Relaxed structures from a DFT study of La on Pt's site at the coherent twin boundary on (111) in Pt (Fm-3m)

They can include metastable forms and reference structures, such as a clean host or a free molecule. Learned potentials proposed many of the starting structures, and made any amorphous part.

A guest at one site (LaPt191), relaxed in r2SCAN:
192
Lattice="8.3613 -4.8274 0 0 9.6548 0 0 0 36.4897" pbc="T T T"
Pt 5.574 -3.218 2.212
Pt 1.401 -0.81 2.203
Pt 4.173 -0.81 2.203
Pt 6.944 -0.791 2.198
Pt -0.001 1.618 2.203
Pt 2.787 1.609 2.196
Pt 5.575 1.618 2.203
Pt 1.385 4.019 2.203
Pt 4.189 4.019 2.203
Pt 6.991 4.037 2.198
Pt 0 6.437 2.212
Pt 2.787 6.409 2.198
Pt 8.319 -1.585 4.443
Pt 5.616 3.243 4.443
Pt 2.787 7.997 4.443
Pt 6.982 -4.007 4.489
Pt 5.554 -1.605 4.489
Pt 1.395 0.805 4.463
Pt 4.18 0.805 4.463
Pt 6.954 0.82 4.489
Pt 2.787 3.217 4.463
Pt 1.387 5.612 4.489
Pt 4.187 5.612 4.489
Pt 0.021 8.05 4.489
Pt 2.787 -0.037 6.703
Pt 1.362 2.432 6.703
Pt 4.212 2.432 6.703
Pt 6.952 -2.397 6.759
Pt 0.027 0.015 6.779
Pt 5.548 0.015 6.779
Pt 8.339 0.005 6.759
Pt 6.983 2.431 6.759
Pt 2.787 4.797 6.779
Pt 5.597 4.833 6.759
Pt 1.4 7.219 6.759
Pt 4.174 7.219 6.759
Pt 5.574 -3.218 9.085
Pt 8.282 -3.174 9.085
Pt 4.182 -0.896 9.085
Pt 6.925 -0.78 9.085
La 2.787 1.609 9.085
Pt 5.654 1.653 9.085
Pt 7.01 4.047 9.085
Pt 1.315 4.07 9.085
Pt 4.259 4.07 9.085
Pt 0 6.437 9.085
Pt 2.787 6.388 9.085
Pt 1.392 8.759 9.085
Pt 6.952 -2.397 11.412
Pt 0.027 0.015 11.392
Pt 5.548 0.015 11.392
Pt 8.339 0.005 11.412
Pt 6.983 2.431 11.412
Pt 2.787 4.797 11.392
Pt 5.597 4.833 11.412
Pt 1.4 7.219 11.412
Pt 4.174 7.219 11.412
Pt 2.787 -0.037 11.467
Pt 1.362 2.432 11.467
Pt 4.212 2.432 11.467
Pt 6.982 -4.007 13.681
Pt 5.554 -1.605 13.681
Pt 8.319 -1.585 13.727
Pt 1.395 0.805 13.707
Pt 4.18 0.805 13.707
Pt 6.954 0.82 13.681
Pt 2.787 3.217 13.707
Pt 5.616 3.243 13.727
Pt 1.387 5.612 13.681
Pt 4.187 5.612 13.681
Pt 0.021 8.05 13.681
Pt 2.787 7.997 13.727
Pt 5.574 -3.218 15.958
Pt 1.401 -0.81 15.968
Pt 4.173 -0.81 15.968
Pt 6.944 -0.791 15.973
Pt -0.001 1.618 15.968
Pt 2.787 1.609 15.975
Pt 5.575 1.618 15.968
Pt 1.385 4.019 15.968
Pt 4.189 4.019 15.968
Pt 6.991 4.037 15.973
Pt 0 6.437 15.958
Pt 2.787 6.409 15.973
Pt 6.966 -2.413 18.235
Pt 0.002 0.001 18.234
Pt 2.787 -0.001 18.239
Pt 5.573 0.001 18.234
Pt 8.36 0.001 18.235
Pt 1.393 2.414 18.239
Pt 4.182 2.414 18.239
Pt 6.969 2.414 18.235
Pt 2.787 4.826 18.234
Pt 5.575 4.828 18.235
Pt 1.393 7.24 18.235
Pt 4.181 7.24 18.235
Pt 6.967 -4.023 20.505
Pt 5.574 -1.61 20.505
Pt 8.36 -1.609 20.505
Pt 1.392 0.804 20.503
Pt 4.182 0.804 20.503
Pt 6.968 0.805 20.505
Pt 2.787 3.22 20.503
Pt 5.575 3.219 20.505
Pt 1.393 5.632 20.505
Pt 4.181 5.632 20.505
Pt 0 8.045 20.505
Pt 2.787 8.044 20.505
Pt 5.574 -3.218 22.774
Pt 1.394 -0.804 22.772
Pt 4.18 -0.804 22.772
Pt 6.968 -0.805 22.772
Pt 0.001 1.609 22.772
Pt 2.787 1.609 22.771
Pt 5.573 1.609 22.772
Pt 1.394 4.022 22.772
Pt 4.18 4.022 22.772
Pt 6.968 4.023 22.772
Pt 0 6.437 22.774
Pt 2.787 6.437 22.772
Pt 4.181 -2.413 25.036
Pt 6.968 -2.414 25.036
Pt 0 0 25.036
Pt 2.787 0 25.036
Pt 5.574 0 25.036
Pt 1.394 2.414 25.036
Pt 4.181 2.414 25.036
Pt 6.967 2.413 25.036
Pt 0 4.827 25.036
Pt 2.787 4.828 25.036
Pt 5.574 4.827 25.036
Pt 1.393 7.241 25.036
Pt 6.968 -4.022 27.33
Pt 2.787 -1.61 27.33
Pt 5.573 -1.609 27.33
Pt 1.393 0.805 27.33
Pt 4.181 0.805 27.33
Pt 6.967 0.805 27.33
Pt 0 3.218 27.33
Pt 2.787 3.218 27.33
Pt 5.575 3.218 27.33
Pt 1.393 5.631 27.33
Pt 4.181 5.631 27.33
Pt 0.001 8.046 27.33
Pt 4.181 -2.413 29.624
Pt 6.968 -2.414 29.624
Pt 0 0 29.624
Pt 2.787 0 29.624
Pt 5.574 0 29.624
Pt 1.394 2.414 29.624
Pt 4.181 2.414 29.624
Pt 6.967 2.413 29.624
Pt 0 4.827 29.624
Pt 2.787 4.828 29.624
Pt 5.574 4.827 29.624
Pt 1.393 7.241 29.624
Pt 5.574 -3.218 31.887
Pt 1.394 -0.804 31.889
Pt 4.18 -0.804 31.889
Pt 6.968 -0.805 31.888
Pt 0.001 1.609 31.889
Pt 2.787 1.609 31.889
Pt 5.573 1.609 31.889
Pt 1.394 4.022 31.889
Pt 4.18 4.022 31.889
Pt 6.968 4.023 31.888
Pt 0 6.437 31.887
Pt 2.787 6.437 31.888
Pt 6.967 -4.023 34.155
Pt 5.574 -1.61 34.155
Pt 8.36 -1.609 34.155
Pt 1.392 0.804 34.157
Pt 4.182 0.804 34.157
Pt 6.968 0.805 34.155
Pt 2.787 3.22 34.157
Pt 5.575 3.219 34.155
Pt 1.393 5.632 34.155
Pt 4.181 5.632 34.155
Pt 0 8.045 34.155
Pt 2.787 8.044 34.155
Pt 6.966 -2.413 36.425
Pt 0.002 0.001 36.426
Pt 2.787 -0.001 36.421
Pt 5.573 0.001 36.426
Pt 8.36 0.001 36.425
Pt 1.393 2.414 36.421
Pt 4.182 2.414 36.421
Pt 6.969 2.414 36.425
Pt 2.787 4.826 36.426
Pt 5.575 4.828 36.425
Pt 1.393 7.24 36.425
Pt 4.181 7.24 36.425

A guest at one site (LaPt191), relaxed in r2SCAN:
192
Lattice="8.3613 -4.8274 0 0 9.6548 0 0 0 36.4897" pbc="T T T"
Pt 5.543 -3.2 2.175
Pt 1.391 -0.803 2.208
Pt 4.17 -0.793 2.207
Pt 6.963 -0.82 2.207
Pt 0 1.606 2.208
Pt 2.818 1.627 2.175
Pt 5.589 1.613 2.207
Pt 1.398 4.008 2.207
Pt 4.191 4.034 2.207
Pt 6.97 4.024 2.208
Pt 0 6.401 2.175
Pt 2.772 6.44 2.207
Pt 6.946 -4.01 4.467
Pt 2.777 -1.604 4.494
Pt 5.565 -1.607 4.477
Pt 1.415 0.817 4.467
Pt 4.187 0.812 4.477
Pt 6.971 0.795 4.477
Pt 0 3.207 4.494
Pt 2.797 3.22 4.477
Pt 5.584 3.224 4.494
Pt 1.39 5.623 4.477
Pt 4.174 5.639 4.477
Pt 0 8.021 4.467
Pt 4.191 -2.42 6.767
Pt 6.944 -2.358 6.78
Pt 2.847 -0.007 6.78
Pt 5.574 0 6.76
Pt 4.171 2.408 6.767
Pt 6.932 2.366 6.78
Pt 1.417 2.469 6.78
Pt 0 4.839 6.767
Pt 2.787 4.827 6.76
Pt 5.514 4.82 6.78
Pt 1.43 7.193 6.78
La 0 0 6.905
Pt 5.617 -3.243 9.094
Pt 4.232 -0.838 9.093
Pt 6.971 -0.743 9.093
Pt 2.744 1.584 9.094
Pt 5.519 1.581 9.093
Pt 4.129 3.989 9.093
Pt 1.39 4.084 9.093
Pt 2.842 6.408 9.093
Pt 0 6.486 9.094
Pt 1.504 -0.869 9.202
Pt 0 1.737 9.202
Pt 6.857 3.959 9.202
Pt 4.158 -2.401 11.406
Pt 6.939 -2.413 11.44
Pt 0 0 11.414
Pt 2.802 0.024 11.44
Pt 5.574 0 11.412
Pt 1.422 2.415 11.44
Pt 4.203 2.427 11.406
Pt 6.981 2.388 11.44
Pt 0 4.801 11.406
Pt 2.787 4.827 11.412
Pt 5.559 4.852 11.44
Pt 1.38 7.216 11.44
Pt 6.969 -4.024 13.7
Pt 2.778 -1.604 13.691
Pt 5.562 -1.607 13.688
Pt 1.392 0.804 13.7
Pt 4.188 0.814 13.688
Pt 6.972 0.793 13.688
Pt 0 3.208 13.691
Pt 2.799 3.22 13.688
Pt 5.583 3.223 13.691
Pt 1.389 5.621 13.688
Pt 4.173 5.642 13.688
Pt 0 8.047 13.7
Pt 5.571 -3.216 15.96
Pt 1.394 -0.805 15.965
Pt 4.179 -0.802 15.956
Pt 6.967 -0.807 15.956
Pt 0 1.609 15.965
Pt 2.791 1.611 15.96
Pt 5.577 1.609 15.956
Pt 1.395 4.021 15.956
Pt 4.182 4.025 15.956
Pt 6.968 4.023 15.965
Pt 0 6.433 15.96
Pt 2.785 6.437 15.956
Pt 4.18 -2.413 18.227
Pt 6.967 -2.414 18.229
Pt 0 0 18.232
Pt 2.788 0 18.229
Pt 5.574 0 18.226
Pt 1.394 2.414 18.229
Pt 4.182 2.414 18.227
Pt 6.968 2.413 18.229
Pt 0 4.826 18.227
Pt 2.787 4.827 18.226
Pt 5.574 4.828 18.229
Pt 1.393 7.24 18.229
Pt 6.968 -4.023 20.5
Pt 2.787 -1.609 20.497
Pt 5.575 -1.609 20.496
Pt 1.393 0.804 20.5
Pt 4.18 0.804 20.496
Pt 6.968 0.805 20.496
Pt 0 3.218 20.497
Pt 2.787 3.218 20.496
Pt 5.574 3.218 20.497
Pt 1.394 5.632 20.496
Pt 4.181 5.632 20.496
Pt 0 8.046 20.5
Pt 5.574 -3.218 22.765
Pt 1.393 -0.805 22.767
Pt 4.18 -0.804 22.764
Pt 6.968 -0.805 22.764
Pt 0 1.609 22.767
Pt 2.788 1.609 22.765
Pt 5.575 1.609 22.764
Pt 1.394 4.022 22.764
Pt 4.181 4.023 22.764
Pt 6.968 4.023 22.767
Pt 0 6.436 22.765
Pt 2.786 6.437 22.764
Pt 4.18 -2.413 25.028
Pt 6.968 -2.414 25.03
Pt 0 0 25.033
Pt 2.787 0 25.03
Pt 5.574 0 25.027
Pt 1.394 2.413 25.03
Pt 4.181 2.414 25.028
Pt 6.968 2.414 25.03
Pt 0 4.827 25.028
Pt 2.787 4.827 25.027
Pt 5.574 4.828 25.03
Pt 1.393 7.241 25.03
Pt 6.967 -4.023 27.326
Pt 2.787 -1.609 27.324
Pt 5.574 -1.609 27.322
Pt 1.394 0.805 27.326
Pt 4.181 0.805 27.322
Pt 6.968 0.804 27.322
Pt 0 3.218 27.324
Pt 2.787 3.218 27.322
Pt 5.575 3.218 27.324
Pt 1.394 5.632 27.322
Pt 4.18 5.632 27.322
Pt 0 8.045 27.326
Pt 4.182 -2.415 29.616
Pt 6.969 -2.414 29.619
Pt 0 0 29.623
Pt 2.787 -0.001 29.619
Pt 5.574 0 29.615
Pt 1.392 2.414 29.619
Pt 4.179 2.413 29.616
Pt 6.967 2.415 29.619
Pt 0 4.829 29.616
Pt 2.787 4.827 29.615
Pt 5.575 4.826 29.619
Pt 1.394 7.242 29.619
Pt 5.575 -3.219 31.882
Pt 1.395 -0.805 31.887
Pt 4.181 -0.805 31.88
Pt 6.968 -0.804 31.88
Pt 0 1.61 31.887
Pt 2.786 1.609 31.882
Pt 5.573 1.609 31.88
Pt 1.393 4.024 31.88
Pt 4.18 4.022 31.88
Pt 6.967 4.022 31.887
Pt 0 6.437 31.882
Pt 2.788 6.436 31.88
Pt 5.575 -1.609 34.147
Pt 4.181 0.803 34.147
Pt 6.967 0.805 34.147
Pt 2.786 3.219 34.147
Pt 1.394 5.633 34.147
Pt 4.181 5.631 34.147
Pt 6.968 -4.023 34.153
Pt 2.787 -1.609 34.151
Pt 1.393 0.804 34.153
Pt 0 3.219 34.151
Pt 5.574 3.218 34.151
Pt 0 8.046 34.153
Pt 4.164 -2.404 36.41
Pt 6.963 -2.417 36.42
Pt 0 0 36.427
Pt 2.786 0.006 36.42
Pt 5.574 0 36.421
Pt 1.398 2.41 36.42
Pt 4.197 2.423 36.41
Pt 6.973 2.412 36.42
Pt 0 4.809 36.41
Pt 2.787 4.827 36.421
Pt 5.575 4.833 36.42
Pt 1.388 7.239 36.42

A guest at one site (LaPt191), relaxed in r2SCAN:
192
Lattice="8.3613 -4.8274 0 0 9.6548 0 0 0 36.4897" pbc="T T T"
Pt 5.56 -3.206 2.213
Pt 8.324 -3.197 2.155
Pt 4.166 -0.796 2.223
Pt 6.95 -0.798 2.213
Pt 2.824 1.631 2.155
Pt 5.589 1.621 2.213
Pt 1.394 4.006 2.223
Pt 4.198 4.029 2.213
Pt 6.982 4.031 2.223
Pt 0.003 6.418 2.213
Pt 2.784 6.418 2.213
Pt 1.394 8.807 2.155
Pt 5.573 -1.608 4.513
Pt 8.331 -1.558 4.513
La 1.394 0.805 4.519
Pt 4.24 0.806 4.513
Pt 6.968 0.805 4.513
Pt 5.576 3.219 4.513
Pt 8.332 3.166 4.513
Pt 2.818 3.269 4.513
Pt 1.394 5.63 4.513
Pt 4.181 5.632 4.513
Pt 6.908 5.633 4.513
Pt 2.816 7.993 4.513
Pt 4.197 -2.42 6.811
Pt 6.98 -2.421 6.799
Pt 5.588 -0.011 6.811
Pt 4.169 2.407 6.799
Pt 6.952 2.407 6.811
Pt 0.002 4.844 6.811
Pt 2.785 4.844 6.811
Pt 5.561 4.817 6.811
Pt 1.394 7.255 6.799
Pt 2.825 -0.022 6.871
Pt 1.394 2.457 6.871
Pt 8.324 4.806 6.871
Pt 1.394 -0.8 9.131
Pt 6.997 -0.809 9.114
Pt 0.004 1.607 9.131
Pt 2.784 1.607 9.131
Pt 5.556 1.586 9.114
Pt 8.35 1.636 9.114
Pt 4.152 4.019 9.114
Pt 5.592 6.413 9.114
Pt 2.798 6.464 9.114
Pt 4.237 -0.837 9.16
Pt 6.912 3.99 9.16
Pt 1.394 4.088 9.16
Pt 6.967 -2.413 11.417
Pt 2.789 -0.001 11.418
Pt 5.58 0.001 11.429
Pt 8.357 0.004 11.429
Pt 1.394 2.416 11.418
Pt 4.181 2.414 11.417
Pt 6.966 2.408 11.429
Pt 2.791 4.831 11.429
Pt 5.569 4.829 11.429
Pt 8.359 4.826 11.418
Pt 1.394 7.24 11.417
Pt 4.182 7.236 11.429
Pt 6.97 -4.022 13.686
Pt 2.786 -1.608 13.686
Pt 5.575 -1.61 13.689
Pt 1.394 0.805 13.682
Pt 4.179 0.805 13.686
Pt 6.968 0.805 13.686
Pt 0.001 3.216 13.686
Pt 2.786 3.216 13.686
Pt 5.573 3.218 13.689
Pt 1.394 5.633 13.689
Pt 4.181 5.632 13.686
Pt 0.001 8.047 13.686
Pt 5.574 -3.218 15.953
Pt 1.394 -0.805 15.953
Pt 4.18 -0.804 15.953
Pt 6.967 -0.804 15.953
Pt 0 1.609 15.953
Pt 2.787 1.609 15.953
Pt 5.575 1.609 15.953
Pt 1.394 4.022 15.953
Pt 4.181 4.023 15.953
Pt 6.969 4.023 15.953
Pt 0 6.436 15.953
Pt 2.787 6.436 15.953
Pt 4.18 -2.414 18.222
Pt 6.968 -2.414 18.222
Pt 0 0 18.222
Pt 2.787 0 18.222
Pt 5.574 0 18.222
Pt 1.394 2.413 18.222
Pt 4.18 2.414 18.222
Pt 6.968 2.414 18.222
Pt 0 4.827 18.222
Pt 2.787 4.827 18.222
Pt 5.575 4.828 18.222
Pt 1.394 7.241 18.222
Pt 6.968 -4.023 20.491
Pt 2.787 -1.609 20.491
Pt 5.575 -1.609 20.49
Pt 1.394 0.805 20.491
Pt 4.181 0.804 20.491
Pt 6.968 0.805 20.49
Pt 0 3.218 20.491
Pt 2.787 3.218 20.491
Pt 5.574 3.218 20.49
Pt 1.394 5.632 20.49
Pt 4.181 5.632 20.49
Pt 0 8.046 20.491
Pt 5.574 -3.218 22.758
Pt 1.394 -0.804 22.758
Pt 4.181 -0.805 22.758
Pt 6.968 -0.805 22.758
Pt 0 1.609 22.758
Pt 2.787 1.609 22.758
Pt 5.574 1.609 22.758
Pt 1.394 4.023 22.758
Pt 4.18 4.023 22.758
Pt 6.968 4.023 22.758
Pt 0 6.437 22.758
Pt 2.787 6.437 22.758
Pt 4.181 -2.414 25.021
Pt 6.968 -2.414 25.022
Pt 0 0 25.022
Pt 2.787 0 25.022
Pt 5.574 0 25.021
Pt 1.394 2.414 25.022
Pt 4.18 2.413 25.022
Pt 6.968 2.414 25.021
Pt 0 4.827 25.021
Pt 2.787 4.827 25.021
Pt 5.574 4.827 25.021
Pt 1.394 7.242 25.022
Pt 6.968 -4.023 27.317
Pt 2.787 -1.608 27.317
Pt 5.575 -1.609 27.315
Pt 1.394 0.805 27.317
Pt 4.18 0.804 27.317
Pt 6.968 0.805 27.314
Pt 0.001 3.218 27.317
Pt 2.786 3.218 27.317
Pt 5.574 3.218 27.315
Pt 1.394 5.633 27.315
Pt 4.181 5.632 27.314
Pt 0 8.046 27.317
Pt 4.181 -2.414 29.609
Pt 6.967 -2.413 29.61
Pt 2.788 -0.001 29.612
Pt 5.574 0 29.609
Pt 1.394 2.415 29.612
Pt 4.181 2.414 29.61
Pt 6.967 2.414 29.609
Pt 0 4.828 29.609
Pt 2.787 4.828 29.609
Pt 5.574 4.827 29.609
Pt 8.36 4.827 29.612
Pt 1.394 7.241 29.61
Pt 5.573 -3.218 31.873
Pt 1.394 -0.805 31.873
Pt 4.18 -0.804 31.875
Pt 6.967 -0.804 31.873
Pt 0 1.609 31.873
Pt 2.787 1.609 31.873
Pt 5.575 1.609 31.873
Pt 1.394 4.022 31.875
Pt 4.181 4.024 31.873
Pt 6.969 4.023 31.875
Pt -0.001 6.436 31.873
Pt 2.788 6.436 31.873
Pt 6.967 -4.015 34.14
Pt 5.554 -1.597 34.133
Pt 8.354 -1.612 34.14
Pt 1.394 0.805 34.139
Pt 4.181 0.812 34.14
Pt 6.968 0.805 34.147
Pt 2.794 3.215 34.14
Pt 5.595 3.23 34.133
Pt 1.394 5.608 34.133
Pt 4.181 5.632 34.147
Pt 0.006 8.041 34.14
Pt 2.781 8.041 34.14
Pt 6.926 -2.39 36.382
Pt 0.001 0 36.405
Pt 2.786 0 36.405
Pt 5.562 0.015 36.425
Pt 8.354 -0.018 36.425
Pt 1.394 2.413 36.405
Pt 4.222 2.438 36.382
Pt 6.987 2.417 36.425
Pt 2.794 4.809 36.425
Pt 5.586 4.843 36.425
Pt 1.394 7.193 36.382
Pt 4.161 7.244 36.425

A guest at one site (LaPt191), relaxed in r2SCAN:
192
Lattice="8.3613 -4.8274 0 0 9.6548 0 0 0 36.4897" pbc="T T T"
Pt 5.574 -3.218 2.239
Pt 8.302 -3.218 2.24
Pt 4.21 -0.856 2.24
Pt 6.967 -0.804 2.238
La 2.787 1.609 2.233
Pt 5.634 1.61 2.24
Pt 6.968 4.023 2.238
Pt 1.363 4.074 2.24
Pt 4.211 4.074 2.24
Pt 0 6.437 2.239
Pt 2.787 6.436 2.238
Pt 1.364 8.798 2.24
Pt 2.787 -1.593 4.529
Pt 5.592 -1.615 4.539
Pt 6.982 0.792 4.539
Pt 0.014 3.21 4.529
Pt 5.56 3.21 4.529
Pt 8.343 3.212 4.539
Pt 6.953 5.62 4.539
Pt 1.397 5.651 4.539
Pt 4.177 5.651 4.539
Pt 1.357 0.784 4.596
Pt 4.217 0.784 4.596
Pt 2.787 3.26 4.596
Pt 4.188 -2.396 6.813
Pt 6.98 -2.429 6.813
Pt 2.787 0 6.833
Pt 1.394 2.414 6.833
Pt 4.181 2.414 6.833
Pt 6.956 2.399 6.813
Pt 0.019 4.824 6.813
Pt 5.555 4.824 6.813
Pt 1.387 7.259 6.813
Pt 5.615 -0.024 6.855
Pt 8.32 4.804 6.855
Pt 2.787 4.875 6.855
Pt 5.574 -3.218 9.114
Pt 1.387 -0.801 9.124
Pt 4.187 -0.801 9.124
Pt 6.986 -0.815 9.13
Pt 0 1.602 9.124
Pt 2.787 1.609 9.124
Pt 5.574 1.602 9.124
Pt 1.4 4.027 9.124
Pt 4.174 4.027 9.124
Pt 6.95 4.012 9.13
Pt 0 6.437 9.114
Pt 2.787 6.458 9.13
Pt 4.182 -2.414 11.417
Pt 6.967 -2.415 11.417
Pt 0 0 11.418
Pt 2.787 -0.001 11.415
Pt 5.575 0 11.418
Pt 1.393 2.414 11.415
Pt 4.182 2.414 11.415
Pt 6.968 2.413 11.417
Pt 0.001 4.828 11.417
Pt 2.787 4.828 11.418
Pt 5.574 4.828 11.417
Pt 1.392 7.241 11.417
Pt 6.968 -4.022 13.679
Pt 2.787 -1.61 13.68
Pt 5.573 -1.609 13.679
Pt 1.394 0.805 13.68
Pt 4.18 0.805 13.68
Pt 6.967 0.806 13.679
Pt 0 3.218 13.68
Pt 2.787 3.217 13.68
Pt 5.575 3.218 13.68
Pt 1.393 5.631 13.679
Pt 4.181 5.631 13.679
Pt 0.001 8.046 13.679
Pt 5.574 -3.218 15.946
Pt 1.394 -0.805 15.947
Pt 4.181 -0.805 15.947
Pt 6.967 -0.804 15.946
Pt 0 1.609 15.947
Pt 2.787 1.609 15.947
Pt 5.574 1.609 15.947
Pt 1.393 4.023 15.947
Pt 4.181 4.023 15.947
Pt 6.968 4.023 15.946
Pt 0 6.437 15.946
Pt 2.787 6.436 15.946
Pt 4.181 -2.414 18.215
Pt 6.968 -2.414 18.215
Pt 0 0 18.215
Pt 2.787 0 18.215
Pt 5.574 0 18.215
Pt 1.393 2.414 18.215
Pt 4.181 2.414 18.215
Pt 6.968 2.414 18.215
Pt 0 4.827 18.215
Pt 2.787 4.827 18.215
Pt 5.574 4.827 18.215
Pt 1.394 7.241 18.215
Pt 6.968 -4.023 20.484
Pt 2.787 -1.608 20.484
Pt 5.575 -1.609 20.484
Pt 1.394 0.805 20.484
Pt 4.181 0.805 20.484
Pt 6.968 0.804 20.484
Pt 0.001 3.218 20.484
Pt 2.787 3.218 20.484
Pt 5.574 3.218 20.484
Pt 1.394 5.632 20.484
Pt 4.18 5.632 20.484
Pt 0 8.046 20.484
Pt 5.574 -3.218 22.75
Pt 1.394 -0.805 22.751
Pt 4.181 -0.805 22.751
Pt 6.968 -0.804 22.75
Pt 0 1.609 22.751
Pt 2.787 1.609 22.752
Pt 5.574 1.609 22.751
Pt 1.394 4.023 22.751
Pt 4.181 4.023 22.751
Pt 6.968 4.023 22.75
Pt 0 6.437 22.75
Pt 2.787 6.436 22.75
Pt 4.18 -2.414 25.013
Pt 6.968 -2.413 25.013
Pt 0.001 0.001 25.015
Pt 2.787 0 25.016
Pt 5.573 0.001 25.015
Pt 1.394 2.414 25.016
Pt 4.18 2.414 25.016
Pt 6.968 2.414 25.013
Pt 0 4.827 25.013
Pt 2.787 4.826 25.015
Pt 5.574 4.827 25.013
Pt 1.394 7.241 25.013
Pt 6.967 -4.023 27.307
Pt 2.787 -1.61 27.307
Pt 5.575 -1.609 27.307
Pt 1.393 0.804 27.311
Pt 4.182 0.804 27.311
Pt 6.968 0.804 27.307
Pt 0 3.218 27.307
Pt 2.787 3.219 27.311
Pt 5.575 3.218 27.307
Pt 1.393 5.632 27.307
Pt 4.181 5.632 27.307
Pt 0 8.045 27.307
Pt 6.966 -2.414 29.601
Pt 0.001 0.001 29.603
Pt 2.787 -0.001 29.6
Pt 5.573 0.001 29.603
Pt 8.36 0.001 29.601
Pt 1.393 2.414 29.6
Pt 4.181 2.414 29.6
Pt 6.969 2.414 29.601
Pt 2.787 4.826 29.603
Pt 5.575 4.828 29.601
Pt 1.393 7.24 29.601
Pt 4.181 7.24 29.601
Pt 5.574 -3.218 31.873
Pt 1.401 -0.809 31.864
Pt 4.174 -0.809 31.864
Pt 6.946 -0.792 31.859
Pt -0.001 1.618 31.864
Pt 2.787 1.609 31.861
Pt 5.575 1.618 31.864
Pt 1.386 4.019 31.864
Pt 4.188 4.019 31.864
Pt 6.99 4.036 31.859
Pt 0 6.437 31.873
Pt 2.787 6.411 31.859
Pt 6.98 -4.007 34.149
Pt 5.554 -1.606 34.149
Pt 8.318 -1.584 34.105
Pt 1.394 0.805 34.126
Pt 4.18 0.805 34.126
Pt 6.955 0.821 34.149
Pt 2.787 3.218 34.126
Pt 5.617 3.243 34.105
Pt 1.386 5.613 34.149
Pt 4.188 5.613 34.149
Pt 0.02 8.049 34.149
Pt 2.787 7.996 34.105
Pt 6.953 -2.402 36.427
Pt 0.014 0.008 36.437
Pt 2.787 -0.044 36.365
Pt 5.56 0.008 36.437
Pt 8.343 0.007 36.427
Pt 1.355 2.436 36.365
Pt 4.219 2.436 36.365
Pt 6.983 2.426 36.427
Pt 2.787 4.811 36.437
Pt 5.592 4.834 36.427
Pt 1.397 7.222 36.427
Pt 4.178 7.222 36.427
